Relaxed structures from a DFT study of a neutral Ge atom on Si's site in Br-covered Si(001)-2×1

They can include metastable forms and reference structures, such as a clean host or a free molecule. Learned potentials proposed many of the starting structures, and made any amorphous part.

A slab (Br16GeH32Si223), relaxed in r2SCAN+rVV10 with the first 64 atoms held:
272
Lattice="15.3748 0 0 0 15.3748 0 0 0 32.5" pbc="T T F"
H 1.133 1.922 6
H 2.711 1.922 6
H 4.977 1.922 6
H 6.554 1.922 6
H 8.82 1.922 6
H 10.398 1.922 6
H 12.664 1.922 6
H 14.242 1.922 6
H 1.133 5.766 6
H 2.711 5.766 6
H 4.977 5.766 6
H 6.554 5.766 6
H 8.82 5.766 6
H 10.398 5.766 6
H 12.664 5.766 6
H 14.242 5.766 6
H 1.133 9.609 6
H 2.711 9.609 6
H 4.977 9.609 6
H 6.554 9.609 6
H 8.82 9.609 6
H 10.398 9.609 6
H 12.664 9.609 6
H 14.242 9.609 6
H 1.133 13.453 6
H 2.711 13.453 6
H 4.977 13.453 6
H 6.554 13.453 6
H 8.82 13.453 6
H 10.398 13.453 6
H 12.664 13.453 6
H 14.242 13.453 6
Si 0 1.922 6.968
Si 3.844 1.922 6.968
Si 7.687 1.922 6.968
Si 11.531 1.922 6.968
Si 0 5.766 6.968
Si 3.844 5.766 6.968
Si 7.687 5.766 6.968
Si 11.531 5.766 6.968
Si 0 9.609 6.968
Si 3.844 9.609 6.968
Si 7.687 9.609 6.968
Si 11.531 9.609 6.968
Si 0 13.453 6.968
Si 3.844 13.453 6.968
Si 7.687 13.453 6.968
Si 11.531 13.453 6.968
Si 0 0 8.327
Si 3.844 0 8.327
Si 7.687 0 8.327
Si 11.531 0 8.327
Si 0 3.844 8.327
Si 3.844 3.844 8.327
Si 7.687 3.844 8.327
Si 11.531 3.844 8.327
Si 0 7.687 8.327
Si 3.844 7.687 8.327
Si 7.687 7.687 8.327
Si 11.531 7.687 8.327
Si 0 11.531 8.327
Si 3.844 11.531 8.327
Si 7.687 11.531 8.327
Si 11.531 11.531 8.327
Si 1.922 0 9.681
Si 5.766 0 9.687
Si 9.609 0 9.681
Si 13.453 0 9.687
Si 1.922 3.844 9.681
Si 5.766 3.844 9.687
Si 9.609 3.844 9.681
Si 13.453 3.844 9.687
Si 1.922 7.687 9.681
Si 5.766 7.688 9.687
Si 9.609 7.687 9.681
Si 13.453 7.687 9.687
Si 1.922 11.531 9.681
Si 5.765 11.531 9.687
Si 9.609 11.531 9.681
Si 13.453 11.531 9.687
Si 1.922 1.922 11.037
Si 5.766 1.922 11.048
Si 9.609 1.922 11.037
Si 13.453 1.922 11.048
Si 1.922 5.766 11.037
Si 5.766 5.766 11.048
Si 9.609 5.766 11.037
Si 13.453 5.765 11.048
Si 1.922 9.609 11.037
Si 5.765 9.609 11.048
Si 9.609 9.609 11.037
Si 13.453 9.609 11.048
Si 1.922 13.453 11.036
Si 5.765 13.453 11.048
Si 9.609 13.453 11.037
Si 13.453 13.453 11.048
Si 0.007 1.922 12.402
Si 3.837 1.922 12.402
Si 7.694 1.922 12.402
Si 11.525 1.922 12.401
Si 0.007 5.765 12.401
Si 3.837 5.766 12.401
Si 7.694 5.765 12.401
Si 11.525 5.766 12.402
Si 0.007 9.609 12.402
Si 3.837 9.61 12.402
Si 7.694 9.609 12.401
Si 11.525 9.61 12.402
Si 0.007 13.452 12.4
Si 3.836 13.453 12.4
Si 7.694 13.453 12.401
Si 11.525 13.453 12.401
Si 0.011 -0.001 13.76
Si 3.833 0 13.76
Si 7.697 -0.001 13.76
Si 11.521 0 13.76
Si 0.01 3.844 13.761
Si 3.834 3.845 13.761
Si 7.697 3.844 13.761
Si 11.521 3.844 13.761
Si 0.01 7.687 13.761
Si 3.834 7.688 13.761
Si 7.697 7.687 13.761
Si 11.521 7.688 13.761
Si 0.011 11.531 13.76
Si 3.833 11.532 13.76
Si 7.697 11.531 13.76
Si 11.521 11.532 13.76
Si 1.922 0 15.141
Si 5.764 -0.001 15.097
Si 9.609 0 15.14
Si 13.454 -0.001 15.097
Si 1.922 3.844 15.141
Si 5.766 3.844 15.099
Si 9.609 3.844 15.14
Si 13.453 3.844 15.099
Si 1.922 7.687 15.141
Si 5.766 7.687 15.099
Si 9.609 7.688 15.14
Si 13.453 7.687 15.099
Si 1.922 11.531 15.141
Si 5.764 11.532 15.097
Si 9.609 11.531 15.14
Si 13.454 11.532 15.097
Si 5.764 1.92 16.447
Si 13.455 1.92 16.447
Si 5.764 9.611 16.447
Si 13.455 9.611 16.447
Si 5.765 13.453 16.449
Si 13.453 13.453 16.45
Si 1.922 1.922 16.51
Si 9.609 1.921 16.508
Si 1.922 5.766 16.51
Si 5.766 5.766 16.451
Si 9.609 5.766 16.508
Si 13.453 5.766 16.451
Si 1.922 9.609 16.509
Si 9.609 9.61 16.508
Si 1.922 13.453 16.509
Si 9.609 13.453 16.508
Si 3.875 1.922 17.839
Si 7.654 1.919 17.834
Si 11.565 1.919 17.834
Si 15.344 1.922 17.839
Si 3.876 5.765 17.84
Si 7.658 5.766 17.839
Si 11.561 5.765 17.839
Si 15.343 5.766 17.839
Si 3.875 9.609 17.839
Si 7.654 9.613 17.834
Si 11.565 9.612 17.834
Si 15.344 9.609 17.839
Si 3.875 13.453 17.839
Si 7.656 13.453 17.838
Si 11.562 13.453 17.838
Si 15.344 13.453 17.839
Si 3.89 0 19.198
Si 7.642 0 19.197
Si 11.577 0 19.197
Si 15.329 0 19.198
Si 3.891 3.844 19.199
Si 7.639 3.839 19.193
Si 11.581 3.839 19.193
Si 15.328 3.844 19.199
Si 3.891 7.687 19.199
Si 7.638 7.692 19.193
Si 11.581 7.692 19.193
Si 15.328 7.687 19.199
Si 3.89 11.531 19.198
Si 7.642 11.532 19.197
Si 11.577 11.531 19.197
Si 15.329 11.531 19.198
Si 9.61 3.814 20.444
Si 9.609 7.717 20.444
Si 1.922 0 20.462
Si 1.922 3.843 20.462
Si 1.922 7.688 20.462
Si 1.922 11.531 20.462
Si 9.609 11.534 20.462
Si 9.609 15.371 20.462
Si 5.766 0 20.648
Si 13.453 0 20.648
Si 5.766 11.531 20.648
Si 13.453 11.531 20.648
Si 5.768 3.844 20.651
Si 13.452 3.844 20.651
Si 5.768 7.688 20.651
Si 13.452 7.687 20.65
Si 1.922 1.922 21.79
Si 9.609 1.914 21.792
Si 1.922 5.766 21.787
Ge 9.609 5.765 21.787
Si 1.922 9.609 21.789
Si 9.609 9.617 21.792
Si 1.922 13.453 21.79
Si 9.609 13.453 21.789
Si 5.767 1.922 22.043
Si 13.452 1.921 22.043
Si 5.764 5.766 22.046
Si 13.455 5.765 22.046
Si 5.767 9.61 22.043
Si 13.452 9.609 22.043
Si 5.766 13.453 22.04
Si 13.453 13.453 22.04
Si 0.097 1.922 23.28
Si 3.747 1.922 23.279
Si 7.785 1.924 23.284
Si 11.434 1.924 23.283
Si 0.1 5.765 23.279
Si 3.744 5.765 23.278
Si 7.762 5.766 23.314
Si 11.457 5.765 23.313
Si 0.097 9.609 23.28
Si 3.747 9.61 23.279
Si 7.785 9.608 23.284
Si 11.434 9.608 23.283
Si 0.097 13.453 23.28
Si 3.747 13.453 23.28
Si 7.784 13.453 23.279
Si 11.435 13.453 23.279
Si 0.716 0 24.49
Si 3.128 0 24.49
Si 8.403 -0.001 24.491
Si 10.816 -0.001 24.49
Si 0.716 3.843 24.49
Si 3.128 3.843 24.489
Si 8.401 3.843 24.505
Si 10.818 3.842 24.504
Si 0.716 7.688 24.49
Si 3.128 7.688 24.489
Si 8.402 7.689 24.505
Si 10.818 7.689 24.504
Si 0.716 11.531 24.49
Si 3.128 11.531 24.49
Si 8.403 11.532 24.491
Si 10.816 11.532 24.49
Br 3.863 0.002 26.586
Br 15.358 0 26.587
Br 3.865 3.844 26.585
Br 7.675 3.828 26.604
Br 11.544 3.828 26.604
Br 15.355 3.845 26.586
Br 3.866 7.688 26.584
Br 7.676 7.701 26.605
Br 11.545 7.702 26.603
Br 15.355 7.686 26.585
Br 3.861 11.53 26.586
Br 7.67 11.534 26.587
Br 11.55 11.535 26.586
Br 15.357 11.531 26.586
Br 7.67 15.369 26.587
Br 11.551 15.37 26.586

A slab (Br16GeH32Si223), relaxed in r2SCAN+rVV10 with the first 64 atoms held:
272
Lattice="15.3748 0 0 0 15.3748 0 0 0 32.5" pbc="T T F"
H 1.133 1.922 6
H 2.711 1.922 6
H 4.977 1.922 6
H 6.554 1.922 6
H 8.82 1.922 6
H 10.398 1.922 6
H 12.664 1.922 6
H 14.242 1.922 6
H 1.133 5.766 6
H 2.711 5.766 6
H 4.977 5.766 6
H 6.554 5.766 6
H 8.82 5.766 6
H 10.398 5.766 6
H 12.664 5.766 6
H 14.242 5.766 6
H 1.133 9.609 6
H 2.711 9.609 6
H 4.977 9.609 6
H 6.554 9.609 6
H 8.82 9.609 6
H 10.398 9.609 6
H 12.664 9.609 6
H 14.242 9.609 6
H 1.133 13.453 6
H 2.711 13.453 6
H 4.977 13.453 6
H 6.554 13.453 6
H 8.82 13.453 6
H 10.398 13.453 6
H 12.664 13.453 6
H 14.242 13.453 6
Si 0 1.922 6.968
Si 3.844 1.922 6.968
Si 7.687 1.922 6.968
Si 11.531 1.922 6.968
Si 0 5.766 6.968
Si 3.844 5.766 6.968
Si 7.687 5.766 6.968
Si 11.531 5.766 6.968
Si 0 9.609 6.968
Si 3.844 9.609 6.968
Si 7.687 9.609 6.968
Si 11.531 9.609 6.968
Si 0 13.453 6.968
Si 3.844 13.453 6.968
Si 7.687 13.453 6.968
Si 11.531 13.453 6.968
Si 0 0 8.327
Si 3.844 0 8.327
Si 7.687 0 8.327
Si 11.531 0 8.327
Si 0 3.844 8.327
Si 3.844 3.844 8.327
Si 7.687 3.844 8.327
Si 11.531 3.844 8.327
Si 0 7.687 8.327
Si 3.844 7.687 8.327
Si 7.687 7.687 8.327
Si 11.531 7.687 8.327
Si 0 11.531 8.327
Si 3.844 11.531 8.327
Si 7.687 11.531 8.327
Si 11.531 11.531 8.327
Si 1.922 0 9.681
Si 5.766 0 9.687
Si 9.609 0 9.681
Si 13.453 0 9.686
Si 1.922 3.844 9.681
Si 5.766 3.844 9.687
Si 9.609 3.844 9.682
Si 13.453 3.844 9.687
Si 1.922 7.687 9.682
Si 5.766 7.688 9.687
Si 9.609 7.687 9.681
Si 13.453 7.687 9.687
Si 1.922 11.531 9.682
Si 5.766 11.531 9.687
Si 9.609 11.531 9.682
Si 13.453 11.531 9.687
Si 1.922 1.922 11.037
Si 5.766 1.922 11.048
Si 9.609 1.922 11.037
Si 13.453 1.921 11.047
Si 1.922 5.765 11.037
Si 5.766 5.766 11.048
Si 9.609 5.766 11.038
Si 13.453 5.765 11.048
Si 1.922 9.609 11.038
Si 5.766 9.609 11.048
Si 9.609 9.609 11.037
Si 13.453 9.609 11.048
Si 1.922 13.453 11.038
Si 5.766 13.453 11.048
Si 9.609 13.453 11.038
Si 13.453 13.454 11.047
Si 0.006 1.921 12.401
Si 3.838 1.922 12.402
Si 7.694 1.921 12.402
Si 11.525 1.921 12.401
Si 0.006 5.765 12.401
Si 3.838 5.766 12.402
Si 7.694 5.765 12.402
Si 11.525 5.766 12.401
Si 0.006 9.609 12.401
Si 3.837 9.61 12.402
Si 7.694 9.609 12.402
Si 11.525 9.61 12.401
Si 0.006 13.453 12.401
Si 3.838 13.454 12.402
Si 7.694 13.453 12.402
Si 11.525 13.454 12.401
Si 0.01 0 13.761
Si 3.834 0.001 13.761
Si 7.697 0 13.762
Si 11.521 0 13.761
Si 0.009 3.842 13.759
Si 3.834 3.844 13.761
Si 7.697 3.843 13.761
Si 11.523 3.843 13.759
Si 0.01 7.687 13.76
Si 3.834 7.688 13.761
Si 7.698 7.687 13.761
Si 11.522 7.688 13.76
Si 0.009 11.532 13.759
Si 3.834 11.532 13.761
Si 7.697 11.531 13.761
Si 11.522 11.533 13.759
Si 1.922 0 15.141
Si 5.766 0 15.1
Si 9.609 0 15.141
Si 13.453 0 15.1
Si 1.92 3.842 15.138
Si 5.766 3.844 15.1
Si 9.611 3.842 15.138
Si 13.453 3.843 15.099
Si 1.922 7.687 15.14
Si 5.766 7.688 15.099
Si 9.61 7.687 15.14
Si 13.453 7.687 15.1
Si 1.92 11.533 15.138
Si 5.766 11.531 15.1
Si 9.611 11.533 15.138
Si 13.453 11.531 15.099
Si 5.766 5.766 16.45
Si 5.766 9.609 16.45
Si 1.922 1.922 16.509
Si 5.766 1.922 16.451
Si 9.609 1.922 16.509
Si 13.453 1.922 16.45
Si 1.919 5.763 16.504
Si 9.612 5.763 16.505
Si 13.453 5.765 16.45
Si 1.919 9.612 16.504
Si 9.612 9.612 16.505
Si 13.453 9.61 16.45
Si 1.922 13.453 16.509
Si 5.766 13.453 16.451
Si 9.609 13.453 16.509
Si 13.453 13.453 16.451
Si 3.875 1.922 17.84
Si 7.657 1.922 17.84
Si 11.562 1.922 17.839
Si 15.344 1.922 17.839
Si 3.871 5.761 17.833
Si 7.661 5.762 17.833
Si 11.562 5.765 17.839
Si 15.344 5.765 17.838
Si 3.871 9.613 17.833
Si 7.661 9.614 17.833
Si 11.562 9.609 17.839
Si 15.344 9.609 17.839
Si 3.875 13.453 17.84
Si 7.656 13.453 17.84
Si 11.562 13.453 17.839
Si 15.344 13.453 17.839
Si 3.889 0 19.2
Si 7.642 0 19.199
Si 11.576 0 19.198
Si 15.33 0 19.198
Si 3.889 3.844 19.2
Si 7.643 3.844 19.2
Si 11.577 3.844 19.198
Si 15.33 3.844 19.198
Si 3.863 7.687 19.179
Si 7.668 7.688 19.179
Si 11.58 7.687 19.199
Si 15.326 7.687 19.198
Si 3.889 11.531 19.2
Si 7.643 11.531 19.2
Si 11.577 11.531 19.198
Si 15.329 11.531 19.198
Si 1.922 0 20.464
Si 9.61 0 20.464
Si 1.922 3.843 20.464
Si 9.61 3.843 20.464
Si 1.915 7.687 20.465
Si 9.616 7.687 20.465
Si 1.921 11.532 20.464
Si 9.61 11.531 20.464
Si 5.766 0 20.65
Si 13.453 0 20.646
Si 13.453 3.844 20.648
Si 13.453 7.687 20.649
Si 13.453 11.531 20.648
Si 5.766 3.838 20.65
Ge 5.766 7.688 20.652
Si 5.766 11.538 20.65
Si 1.921 1.922 21.792
Si 9.61 1.922 21.792
Si 1.923 5.765 21.792
Si 9.608 5.764 21.792
Si 1.923 9.61 21.792
Si 9.608 9.61 21.792
Si 1.921 13.453 21.792
Si 9.61 13.453 21.792
Si 5.766 1.919 22.044
Si 13.453 1.921 22.04
Si 13.453 5.765 22.042
Si 13.453 9.609 22.042
Si 5.766 13.456 22.044
Si 13.453 13.454 22.04
Si 5.766 5.738 22.065
Si 5.766 9.638 22.065
Si 0.095 1.921 23.281
Si 3.746 1.922 23.283
Si 7.785 1.923 23.283
Si 11.437 1.922 23.28
Si 0.097 5.765 23.282
Si 3.744 5.76 23.29
Si 7.788 5.76 23.29
Si 11.435 5.765 23.281
Si 0.097 9.61 23.282
Si 3.744 9.615 23.289
Si 7.788 9.615 23.29
Si 11.434 9.61 23.281
Si 0.095 13.453 23.281
Si 3.746 13.453 23.283
Si 7.785 13.453 23.283
Si 11.437 13.454 23.28
Si 0.715 0 24.491
Si 3.127 0 24.491
Si 8.405 0 24.491
Si 10.817 0 24.491
Si 0.711 3.842 24.494
Si 3.122 3.84 24.498
Si 8.41 3.84 24.498
Si 10.82 3.842 24.493
Si 0.716 7.687 24.492
Si 3.13 7.688 24.494
Si 8.403 7.688 24.495
Si 10.816 7.687 24.491
Si 0.711 11.533 24.494
Si 3.122 11.535 24.498
Si 8.409 11.535 24.498
Si 10.821 11.533 24.493
Br 3.861 0.002 26.587
Br 7.672 -0.001 26.588
Br 11.551 0 26.587
Br 15.357 -0.001 26.588
Br 3.857 3.84 26.594
Br 7.674 3.839 26.594
Br 11.555 3.843 26.589
Br 15.351 3.843 26.59
Br 3.862 7.689 26.59
Br 7.672 7.686 26.592
Br 11.55 7.687 26.587
Br 15.358 7.687 26.588
Br 3.857 11.535 26.594
Br 7.674 11.534 26.594
Br 11.556 11.532 26.589
Br 15.351 11.532 26.589

A slab (Br16GeH32Si223), relaxed in r2SCAN+rVV10 with the first 64 atoms held:
272
Lattice="15.3748 0 0 0 15.3748 0 0 0 32.5" pbc="T T F"
H 1.133 1.922 6
H 2.711 1.922 6
H 4.977 1.922 6
H 6.554 1.922 6
H 8.82 1.922 6
H 10.398 1.922 6
H 12.664 1.922 6
H 14.242 1.922 6
H 1.133 5.766 6
H 2.711 5.766 6
H 4.977 5.766 6
H 6.554 5.766 6
H 8.82 5.766 6
H 10.398 5.766 6
H 12.664 5.766 6
H 14.242 5.766 6
H 1.133 9.609 6
H 2.711 9.609 6
H 4.977 9.609 6
H 6.554 9.609 6
H 8.82 9.609 6
H 10.398 9.609 6
H 12.664 9.609 6
H 14.242 9.609 6
H 1.133 13.453 6
H 2.711 13.453 6
H 4.977 13.453 6
H 6.554 13.453 6
H 8.82 13.453 6
H 10.398 13.453 6
H 12.664 13.453 6
H 14.242 13.453 6
Si 0 1.922 6.968
Si 3.844 1.922 6.968
Si 7.687 1.922 6.968
Si 11.531 1.922 6.968
Si 0 5.766 6.968
Si 3.844 5.766 6.968
Si 7.687 5.766 6.968
Si 11.531 5.766 6.968
Si 0 9.609 6.968
Si 3.844 9.609 6.968
Si 7.687 9.609 6.968
Si 11.531 9.609 6.968
Si 0 13.453 6.968
Si 3.844 13.453 6.968
Si 7.687 13.453 6.968
Si 11.531 13.453 6.968
Si 0 0 8.327
Si 3.844 0 8.327
Si 7.687 0 8.327
Si 11.531 0 8.327
Si 0 3.844 8.327
Si 3.844 3.844 8.327
Si 7.687 3.844 8.327
Si 11.531 3.844 8.327
Si 0 7.687 8.327
Si 3.844 7.687 8.327
Si 7.687 7.687 8.327
Si 11.531 7.687 8.327
Si 0 11.531 8.327
Si 3.844 11.531 8.327
Si 7.687 11.531 8.327
Si 11.531 11.531 8.327
Si 1.922 0 9.68
Si 5.766 0 9.687
Si 9.609 0 9.681
Si 13.453 0 9.687
Si 1.922 3.844 9.681
Si 5.766 3.844 9.687
Si 9.609 3.844 9.682
Si 13.453 3.844 9.687
Si 1.922 7.687 9.681
Si 5.766 7.688 9.687
Si 9.609 7.687 9.681
Si 13.453 7.687 9.687
Si 1.922 11.531 9.681
Si 5.766 11.531 9.687
Si 9.609 11.531 9.681
Si 13.453 11.531 9.687
Si 1.922 1.921 11.036
Si 5.766 1.922 11.048
Si 9.609 1.922 11.037
Si 13.453 1.922 11.048
Si 1.922 5.765 11.037
Si 5.766 5.766 11.048
Si 9.609 5.766 11.038
Si 13.453 5.765 11.048
Si 1.922 9.609 11.037
Si 5.766 9.609 11.048
Si 9.609 9.609 11.038
Si 13.453 9.609 11.048
Si 1.922 13.454 11.036
Si 5.766 13.453 11.048
Si 9.609 13.453 11.037
Si 13.453 13.453 11.048
Si 0.007 1.921 12.401
Si 3.837 1.921 12.4
Si 7.694 1.922 12.402
Si 11.525 1.922 12.402
Si 0.007 5.765 12.401
Si 3.837 5.766 12.401
Si 7.694 5.765 12.402
Si 11.525 5.766 12.402
Si 0.007 9.609 12.401
Si 3.837 9.61 12.401
Si 7.694 9.609 12.402
Si 11.525 9.61 12.402
Si 0.007 13.453 12.401
Si 3.837 13.454 12.401
Si 7.694 13.453 12.402
Si 11.525 13.453 12.402
Si 0.01 0 13.761
Si 3.834 0.001 13.761
Si 7.697 0 13.761
Si 11.521 0 13.761
Si 0.011 3.842 13.759
Si 3.833 3.843 13.759
Si 7.698 3.843 13.761
Si 11.521 3.844 13.761
Si 0.011 7.687 13.76
Si 3.834 7.688 13.76
Si 7.697 7.687 13.761
Si 11.522 7.688 13.761
Si 0.011 11.532 13.759
Si 3.833 11.533 13.759
Si 7.698 11.531 13.761
Si 11.521 11.532 13.761
Si 1.922 0 15.141
Si 5.766 0 15.1
Si 9.609 0 15.142
Si 13.453 0 15.1
Si 1.922 3.843 15.141
Si 5.764 3.842 15.096
Si 9.609 3.844 15.142
Si 13.455 3.841 15.096
Si 1.922 7.687 15.141
Si 5.765 7.688 15.099
Si 9.609 7.687 15.14
Si 13.454 7.687 15.099
Si 1.922 11.532 15.141
Si 5.764 11.533 15.096
Si 9.609 11.531 15.142
Si 13.455 11.533 15.096
Si 5.763 5.763 16.446
Si 13.456 5.762 16.446
Si 5.763 9.612 16.446
Si 13.456 9.612 16.446
Si 1.922 1.922 16.509
Si 5.766 1.922 16.45
Si 9.609 1.922 16.509
Si 13.453 1.922 16.45
Si 1.922 5.765 16.509
Si 9.609 5.767 16.509
Si 1.922 9.61 16.509
Si 9.609 9.608 16.509
Si 1.922 13.453 16.509
Si 5.766 13.453 16.45
Si 9.609 13.453 16.51
Si 13.453 13.453 16.45
Si 3.875 1.922 17.839
Si 7.657 1.922 17.839
Si 11.562 1.922 17.839
Si 15.344 1.922 17.839
Si 3.875 5.765 17.838
Si 7.652 5.762 17.834
Si 11.567 5.762 17.834
Si 15.344 5.765 17.838
Si 3.875 9.61 17.838
Si 7.652 9.613 17.834
Si 11.567 9.612 17.834
Si 15.344 9.61 17.838
Si 3.875 13.453 17.839
Si 7.656 13.453 17.839
Si 11.562 13.453 17.839
Si 15.344 13.453 17.839
Si 3.89 0 19.199
Si 7.642 0 19.199
Si 11.576 0 19.199
Si 15.329 0 19.199
Si 3.889 3.844 19.198
Si 7.642 3.844 19.199
Si 11.577 3.844 19.199
Si 15.33 3.844 19.198
Si 3.887 7.687 19.198
Si 7.614 7.688 19.18
Si 11.605 7.687 19.181
Si 15.332 7.687 19.198
Si 3.889 11.531 19.198
Si 7.642 11.531 19.199
Si 11.577 11.531 19.2
Si 15.329 11.531 19.198
Si 1.922 0 20.463
Si 9.609 0 20.465
Si 1.922 3.843 20.463
Si 9.61 3.837 20.464
Si 1.922 7.687 20.462
Ge 9.609 7.687 20.462
Si 1.922 11.532 20.463
Si 9.609 11.538 20.464
Si 5.766 0 20.649
Si 13.452 0 20.649
Si 5.766 3.843 20.649
Si 13.454 3.843 20.649
Si 5.759 7.688 20.65
Si 13.46 7.687 20.649
Si 5.765 11.532 20.649
Si 13.453 11.532 20.649
Si 1.922 1.922 21.79
Si 9.609 1.919 21.793
Si 9.609 5.738 21.812
Si 1.922 5.766 21.789
Si 1.922 9.609 21.789
Si 9.609 9.636 21.812
Si 1.922 13.453 21.79
Si 9.609 13.456 21.793
Si 5.767 1.922 22.043
Si 13.453 1.922 22.043
Si 5.766 5.764 22.042
Si 13.453 5.764 22.042
Si 5.766 9.611 22.042
Si 13.453 9.61 22.042
Si 5.766 13.453 22.043
Si 13.452 13.453 22.043
Si 0.097 1.922 23.281
Si 3.747 1.922 23.28
Si 7.784 1.923 23.284
Si 11.435 1.923 23.284
Si 0.097 5.765 23.28
Si 3.747 5.765 23.28
Si 7.78 5.76 23.291
Si 11.439 5.76 23.291
Si 0.097 9.609 23.28
Si 3.747 9.61 23.279
Si 7.78 9.615 23.291
Si 11.439 9.615 23.291
Si 0.097 13.453 23.281
Si 3.747 13.453 23.28
Si 7.784 13.453 23.284
Si 11.435 13.452 23.284
Si 0.716 0 24.491
Si 3.128 0 24.49
Si 8.403 0 24.493
Si 10.816 0 24.492
Si 0.716 3.844 24.491
Si 3.128 3.844 24.49
Si 8.402 3.841 24.503
Si 10.817 3.841 24.503
Si 0.716 7.687 24.49
Si 3.129 7.688 24.489
Si 8.403 7.688 24.492
Si 10.816 7.687 24.491
Si 0.716 11.531 24.49
Si 3.128 11.531 24.49
Si 8.402 11.534 24.503
Si 10.817 11.534 24.502
Br 3.863 0.001 26.586
Br 7.671 -0.001 26.589
Br 11.55 0 26.588
Br 15.358 -0.001 26.587
Br 3.863 3.844 26.586
Br 7.671 3.833 26.6
Br 11.547 3.834 26.6
Br 15.356 3.845 26.587
Br 3.864 7.689 26.585
Br 7.674 7.686 26.59
Br 11.548 7.687 26.588
Br 15.357 7.687 26.586
Br 3.862 11.53 26.586
Br 7.672 11.54 26.6
Br 11.548 11.54 26.6
Br 15.356 11.531 26.586
